Relaxed structures: In0.375Ga0.625As/In0.1875Al0.1875Ga0.625As on In0.25Al0.75As(001)

Each layer is strained to the substrate's lattice, and an alloy is one quasirandom cell.

Bulk In0.1875Al0.1875Ga0.625As, strained in its (001) plane (3 Al, 16 As, 10 Ga and 3 In atoms), relaxed in r2SCAN+rVV10:
32
Lattice="8.1614 0 0 0 8.1614 0 0 0 11.3973" pbc="T T T"
Ga 4.096 4.094 0.687
Ga 8.137 4.097 0.676
Ga 4.106 8.147 0.697
In 8.142 8.15 0.69
As 2.046 4.174 2.026
As 6.104 4.082 2.114
As 2.138 8.065 2.137
As 6.033 0.004 2.223
In 2.072 2.074 3.558
Ga 6.082 2.076 3.57
Al 2.073 6.085 3.554
Ga 6.087 6.089 3.566
As 0.003 6.027 4.9
As 8.067 2.132 4.986
As 4.079 6.105 5.011
As 4.17 2.047 5.095
Ga 4.097 4.095 6.436
Ga 8.141 4.099 6.426
Ga 4.105 8.142 6.448
In 8.152 8.14 6.434
As 2.051 4.081 7.814
As 6.107 4.096 7.839
As 2.138 0 7.922
As 6.038 8.153 7.945
Al 2.07 2.072 9.255
Ga 6.087 2.076 9.268
Al 2.073 6.09 9.252
Ga 6.089 6.091 9.265
As 0 2.132 10.599
As 8.153 6.032 10.576
As 4.078 2.052 10.706
As 4.092 6.108 10.683

A superlattice of the two layers (4 Al, 48 As, 30 Ga and 14 In atoms), relaxed in r2SCAN:
96
Lattice="8.1614 0 0 0 8.1614 0 0 0 34.6777" pbc="T T T"
Ga 4.101 4.136 0.72
Ga 8.137 4.149 0.678
Ga 4.104 8.091 0.7
In 8.142 8.101 0.736
As 2.032 4.175 2.061
As 6.126 4.198 2.105
As 6.005 8.043 2.22
As 2.158 8.059 2.176
In 2.081 2.074 3.612
In 6.083 2.076 3.622
Ga 2.077 6.078 3.614
Ga 6.087 6.081 3.659
As 0.011 6.115 4.975
As 0.004 2.03 5.14
As 4.071 6.01 5.096
As 4.079 2.144 5.26
In 0.006 4.117 6.659
Ga 4.079 4.115 6.668
In 0.006 8.111 6.664
In 4.079 8.12 6.665
As 2.146 4.098 8.164
As 6.02 4.1 8.159
As 2.042 8.156 8.278
As 6.124 8.155 8.273
Ga 2.078 2.08 9.597
Ga 6.09 2.08 9.595
Ga 2.077 6.093 9.593
Ga 6.089 6.094 9.592
As 0.005 2.156 10.943
As 0.003 6.016 10.902
As 4.083 6.126 11.011
As 4.082 2.036 11.052
Ga 0.006 4.114 12.418
Ga 4.081 4.108 12.404
In 0.007 8.143 12.398
Ga 4.081 8.132 12.442
As 2.061 4.162 13.801
As 6.108 4.156 13.786
As 2.128 8.077 13.911
As 6.041 8.081 13.896
Ga 2.079 6.084 15.33
Ga 6.092 6.082 15.297
In 2.081 2.074 15.367
In 6.087 2.074 15.357
As 8.146 6.027 16.661
As 4.108 6.103 16.772
As 8.16 2.138 16.898
As 4.088 2.036 17.007
Ga 4.099 4.135 18.261
Ga 8.138 4.149 18.253
Ga 4.109 8.093 18.277
In 8.142 8.094 18.26
As 2.048 4.213 19.599
As 6.104 4.115 19.692
As 2.136 8.035 19.708
As 6.035 8.138 19.8
In 2.071 2.077 21.089
Ga 6.081 2.078 21.119
Al 2.073 6.087 21.153
Ga 6.084 6.092 21.164
As 8.07 2.132 22.534
As 0.002 6.028 22.486
As 4.163 2.047 22.643
As 4.077 6.108 22.599
Ga 4.092 4.087 24.001
Ga 8.141 4.091 23.989
In 8.152 8.149 24
Ga 4.101 8.15 24.017
As 2.048 4.078 25.38
As 6.105 4.091 25.399
As 2.135 0.002 25.491
As 6.036 8.155 25.507
Al 2.067 2.073 26.817
Ga 6.084 2.075 26.827
Al 2.068 6.088 26.817
Ga 6.085 6.089 26.826
As 8.149 6.032 28.143
As 8.158 2.13 28.153
As 4.088 6.107 28.249
As 4.075 2.053 28.26
Ga 4.092 4.085 29.646
Ga 8.135 4.086 29.63
In 8.14 8.157 29.648
Ga 4.102 8.155 29.651
As 2.04 4.156 30.984
As 6.104 4.068 31.068
As 2.137 8.082 31.093
As 6.027 0.018 31.175
In 2.066 2.074 32.549
Al 2.068 6.086 32.476
Ga 6.085 6.091 32.484
Ga 6.079 2.077 32.551
As 8.16 6.044 33.806
As 4.077 6.094 33.911
As 8.058 2.124 33.988
As 4.169 2.05 34.092
